Relaxed surfaces of Fe3AlSi2 (P4/mmm)

Miller indices refer to the conventional cell with roughly a = 2.8 Å, c = 8.4 Å. A slab's termination, or an adsorbate's site, needn't be the most stable one. Unless it was free, the lattice is the bulk crystal's, which may come from another functional.

A (103) slab with CH3 added as an adsorbate (Al15CFe45H3Si30), relaxed in RPBE with the first 51 atoms held:
94
Lattice="8.4124 0 0 0 11.9279 0 0 0 22.2604" pbc="T T F"
Al 1.402 3.981 5.744
Al 4.206 3.981 5.744
Al 7.01 3.981 5.744
Fe 0 1.867 5.82
Fe 2.804 1.867 5.82
Fe 5.608 1.867 5.82
Si 1.402 7.996 5.92
Si 4.206 7.996 5.92
Si 7.01 7.996 5.92
Si 1.402 11.893 5.895
Si 4.206 11.893 5.895
Si 7.01 11.893 5.895
Fe 0 6.103 5.993
Fe 2.804 6.103 5.993
Fe 5.608 6.103 5.993
Fe 0 9.917 5.999
Fe 2.804 9.917 5.999
Fe 5.608 9.917 5.999
Al 1.402 2.012 7.843
Al 4.206 2.012 7.843
Al 7.01 2.012 7.843
Fe 0 4.1 7.937
Fe 2.804 4.1 7.937
Fe 5.608 4.1 7.937
Si 1.402 6.003 7.879
Si 4.206 6.003 7.879
Si 7.01 6.003 7.879
Si 1.402 9.959 7.926
Si 4.206 9.959 7.926
Si 7.01 9.959 7.926
Fe 0 11.87 7.851
Fe 2.804 11.87 7.851
Fe 5.608 11.87 7.851
Fe 0 7.961 7.971
Fe 2.804 7.961 7.971
Fe 5.608 7.961 7.971
Si 1.402 4.009 9.831
Si 4.206 4.009 9.831
Si 7.01 4.009 9.831
Fe 0 9.885 9.837
Fe 2.804 9.885 9.837
Fe 5.608 9.885 9.837
Al 1.402 0.031 9.88
Al 4.206 0.031 9.88
Al 7.01 0.031 9.88
Fe 0 5.995 9.88
Fe 2.804 5.995 9.88
Fe 5.608 5.995 9.88
Si 1.402 7.981 9.929
Si 4.206 7.981 9.929
Si 7.01 7.981 9.929
Fe 0 2.103 9.922
Fe 2.804 2.106 9.925
Fe 5.608 2.106 9.925
Si 1.404 2.032 11.839
Si 4.206 2.036 11.84
Si 7.009 2.032 11.839
Fe 0 4.024 11.784
Fe 2.805 4.032 11.79
Fe 5.607 4.032 11.79
Fe 0 7.892 11.826
Fe 2.804 7.894 11.822
Fe 5.608 7.894 11.822
Fe 0 0.12 11.916
Fe 2.806 0.121 11.907
Fe 5.606 0.121 11.907
Si 1.405 5.985 11.88
Si 4.206 5.989 11.895
Si 7.007 5.985 11.88
Al 1.395 9.983 11.937
Al 4.206 9.979 11.912
Al 7.017 9.983 11.937
Si 1.408 0.085 13.845
Si 7.005 0.084 13.846
Fe 0 2.059 13.764
Fe 2.804 2.081 13.764
Fe 5.609 2.081 13.764
Si 1.388 3.988 13.849
Si 4.206 4.007 13.841
Si 7.024 3.988 13.849
Fe 0 5.885 13.754
Fe 2.789 5.89 13.778
Fe 5.623 5.89 13.778
Si 4.207 0.111 13.859
Fe 2.825 10.123 13.933
Fe 5.588 10.122 13.933
Al 1.39 8.005 14.008
Al 4.206 7.99 14.016
Al 7.021 8.004 14.006
Fe 0.001 10.084 14.038
C 0.011 9.21 15.97
H 0.891 8.679 16.371
H 7.545 8.679 16.374
H 0.013 10.218 16.419
